Relaxed structures: AlAs0.1875P0.8125/GaP on AlAs0.1875P0.8125(001)

Each layer is strained to the substrate's lattice, and an alloy is one quasirandom cell.

A superlattice of the two layers (Al24As5Ga24P43), relaxed in r2SCAN:
96
Lattice="7.7796 0 0 0 7.7796 0 0 0 32.6302" pbc="T T T"
Al 7.738 -0.001 0.68
Al 0.001 3.89 0.71
Al 3.888 3.9 0.694
Al 3.931 7.769 0.664
P 1.953 3.9 2.067
P 5.826 3.899 2.05
As 1.952 7.77 2.069
P 5.826 7.77 2.07
Al 1.988 1.986 3.447
Al 5.793 1.956 3.398
Al 5.831 5.822 3.436
Al 1.947 5.794 3.485
P 3.907 1.961 4.822
As 7.764 1.96 4.817
P 3.905 5.819 4.822
P 7.763 5.818 4.819
Al 3.898 3.892 6.204
Al 7.772 3.929 6.238
Al 7.737 7.738 6.192
Al 3.931 7.778 6.158
P 1.952 3.896 7.575
P 5.827 3.895 7.576
As 1.952 7.774 7.575
P 5.826 7.773 7.577
Al 5.834 1.953 8.927
Al 5.829 5.826 8.935
Al 1.944 1.986 8.972
Al 1.95 5.794 8.98
P 3.905 1.96 10.308
P 7.764 1.96 10.308
P 3.905 5.819 10.307
P 7.764 5.819 10.309
Al 7.738 0.001 11.643
Al 3.929 7.773 11.634
Al 3.902 3.897 11.682
Al 7.768 3.89 11.691
P 1.952 3.9 13.034
As 1.95 7.771 13.037
P 5.827 7.771 13.038
P 5.828 3.898 13.054
Al 5.79 1.943 14.383
Al 1.991 1.988 14.414
Al 5.833 5.836 14.422
Al 1.946 5.793 14.454
P 3.899 1.952 15.793
As 7.773 1.95 15.786
P 3.897 5.828 15.788
P 7.772 5.827 15.791
Ga 3.889 7.775 17.142
Ga 3.901 3.894 17.155
Ga 7.769 3.929 17.191
Ga 0.001 7.739 17.177
P 1.954 3.898 18.507
P 5.826 3.898 18.526
P 1.954 7.771 18.506
P 5.826 7.771 18.506
Ga 1.947 1.945 19.846
Ga 5.833 1.941 19.851
Ga 1.956 5.834 19.862
Ga 5.824 5.839 19.868
P 0.002 1.944 21.194
P 3.889 1.944 21.198
P 0.002 5.836 21.197
P 3.889 5.836 21.217
Ga 0.001 0.001 22.543
Ga 0.001 3.889 22.542
Ga 3.89 3.886 22.549
Ga 3.889 0.004 22.551
P 1.943 0.002 23.892
P 5.836 0.002 23.892
P 1.943 3.888 23.892
P 5.836 3.888 23.891
Ga 1.944 1.944 25.237
Ga 5.836 1.945 25.238
Ga 1.945 5.836 25.235
Ga 5.835 5.835 25.236
P 0.001 1.944 26.581
P 3.889 1.944 26.582
P 0.001 5.836 26.582
P 3.889 5.836 26.582
Ga 0 0.001 27.929
Ga 3.89 0 27.931
Ga 0.004 3.889 27.923
Ga 3.886 3.89 27.925
P 1.943 0.002 29.277
P 5.836 0.002 29.276
P 1.943 3.888 29.276
P 5.836 3.888 29.258
Ga 1.944 1.944 30.627
Ga 5.835 1.956 30.614
Ga 1.94 5.835 30.62
Ga 5.84 5.824 30.607
P 3.896 1.952 31.974
P 7.773 1.953 31.977
P 3.897 5.827 31.955
P 7.773 5.827 31.975
